Relaxed crystal structures

In5Al3Te12 (P1), relaxed in r2SCAN+rVV10:
{"group": "P1", "cell": {"a": 12.986, "b": 7.499, "c": 8.236, "alpha": 89.26, "beta": 120.39, "gamma": 90.16}, "sites": [["Al", "1a", 0.333, 0.083, 0], ["Al", "1a", 0.828, 0.5871, -0.0089], ["Al", "1a", 0.6632, 0.9228, 0.4944], ["In", "1a", 0.3238, 0.948, 0.4917], ["In", "1a", 0.8184, 0.4544, 0.4893], ["In", "1a", 0.6682, 0.1104, 0.0016], ["In", "1a", 0.1699, 0.6111, 0.0037], ["In", "1a", 0.1608, 0.4148, 0.4943], ["Te", "1a", 0.1005, 0.0922, 0.3248], ["Te", "1a", 0.6013, 0.6174, 0.3433], ["Te", "1a", 0.1244, 0.9466, 0.8505], ["Te", "1a", 0.6209, 0.4483, 0.8547], ["Te", "1a", 0.4699, 0.1272, 0.3745], ["Te", "1a", 0.9578, 0.6379, 0.3645], ["Te", "1a", 0.4612, 0.9034, 0.8886], ["Te", "1a", 0.9602, 0.4071, 0.8873], ["Te", "1a", 0.8086, 0.0866, 0.3984], ["Te", "1a", 0.3185, 0.5845, 0.3965], ["Te", "1a", 0.8039, 0.9259, 0.8688], ["Te", "1a", 0.3134, 0.4228, 0.8891]]}

BaIn2Te4 (Cccm), relaxed in r2SCAN+rVV10:
{"group": "Cccm", "cell": {"a": 7.419, "b": 11.935, "c": 12.067}, "sites": [["Ba", "4a", 0, 0, 0.25], ["In", "8l", 0.4004, 0.1376, 0], ["Te", "8l", 0.2358, 0.9211, 0], ["Te", "8k", 0.25, 0.25, 0.1822]]}

BaIn3AlTe7 (Pc), relaxed in r2SCAN+rVV10:
{"group": "Pn", "cell": {"a": 17.063, "b": 7.334, "c": 6.932, "beta": 89.51}, "sites": [["Ba", "2a", 0.01, 0.8888, 0.385], ["Al", "2a", 0.2591, 0.8298, 0.0575], ["In", "2a", 0.7599, 0.8251, 0.0541], ["In", "2a", 0.1337, 0.348, 0.0689], ["In", "2a", 0.8856, 0.3409, 0.0666], ["Te", "2a", 0.2405, 0.806, 0.4388], ["Te", "2a", 0.7781, 0.8222, 0.4634], ["Te", "2a", 0.5111, 0.8677, 0.4311], ["Te", "2a", 0.1148, 0.318, 0.4673], ["Te", "2a", 0.8938, 0.3095, 0.4667], ["Te", "2a", 0.4066, 0.3007, 0.4504], ["Te", "2a", 0.6256, 0.2942, 0.441]]}

Ba4In7AlTe16 (Pm), relaxed in r2SCAN+rVV10:
{"group": "Pm", "cell": {"a": 12.317, "b": 12.163, "c": 7.022, "beta": 88.71}, "sites": [["Ba", "2c", 0, 0.2534, 0], ["Ba", "2c", 0.4952, 0.2521, 0.4915], ["In", "1a", 0.8607, 0, 0.3958], ["In", "1a", 0.1299, 0, 0.5921], ["In", "1a", 0.6344, 0, 0.9023], ["In", "1a", 0.3603, 0, 0.0845], ["Al", "1b", 0.1262, 0.5, 0.6062], ["In", "1b", 0.3636, 0.5, 0.8734], ["In", "1b", 0.6291, 0.5, 0.1035], ["In", "1b", 0.8702, 0.5, 0.3845], ["Te", "2c", -0.0056, 0.1776, 0.4976], ["Te", "2c", 0.4967, 0.1793, -0.0078], ["Te", "1a", 0.1438, 0, -0.005], ["Te", "1a", 0.8511, 0, 0.9931], ["Te", "1a", 0.6434, 0, 0.4991], ["Te", "1a", 0.3473, 0, 0.4879], ["Te", "2c", 0.2388, 0.3282, 0.7239], ["Te", "2c", 0.7492, 0.322, 0.2458], ["Te", "1b", 0.0875, 0.5, 0.2388], ["Te", "1b", 0.9275, 0.5, 0.7669], ["Te", "1b", 0.5794, 0.5, 0.7167], ["Te", "1b", 0.4138, 0.5, 0.2595]]}

RaIn2Te4 (Cccm), relaxed in r2SCAN+rVV10:
{"group": "Cccm", "cell": {"a": 7.498, "b": 12.079, "c": 12.259}, "sites": [["Ra", "4a", 0, 0, 0.25], ["In", "8l", 0.3968, 0.1357, 0], ["Te", "8l", 0.2418, 0.9199, 0], ["Te", "8k", 0.25, 0.25, 0.1782]]}

Ra4In7AlTe16 (Pm), relaxed in r2SCAN+rVV10:
{"group": "Pm", "cell": {"a": 7.468, "b": 12.256, "c": 12.022, "beta": 89.57}, "sites": [["Ra", "2c", 0, 0.2484, 0], ["Ra", "2c", 0.5037, 0.2492, 0.4976], ["Al", "1a", 0.3933, 0, 0.1286], ["In", "1a", 0.6047, 0, 0.8648], ["In", "1a", 0.9004, 0, 0.6331], ["In", "1a", 0.1145, 0, 0.3592], ["In", "1b", 0.4011, 0.5, 0.8637], ["In", "1b", 0.6068, 0.5, 0.1357], ["In", "1b", 0.9036, 0.5, 0.3637], ["In", "1b", 0.1064, 0.5, 0.6358], ["Te", "1a", 0.2442, 0, 0.9272], ["Te", "1a", 0.7401, 0, 0.0846], ["Te", "1a", 0.7512, 0, 0.416], ["Te", "1a", 0.2641, 0, 0.5771], ["Te", "2c", 0.2715, 0.1715, 0.2389], ["Te", "2c", 0.7523, 0.1779, 0.749], ["Te", "1b", 0.2443, 0.5, 0.0804], ["Te", "1b", 0.7636, 0.5, 0.9186], ["Te", "1b", 0.7444, 0.5, 0.5801], ["Te", "1b", 0.2654, 0.5, 0.4188], ["Te", "2c", 0.2537, 0.3215, 0.7496], ["Te", "2c", 0.7566, 0.322, 0.25]]}
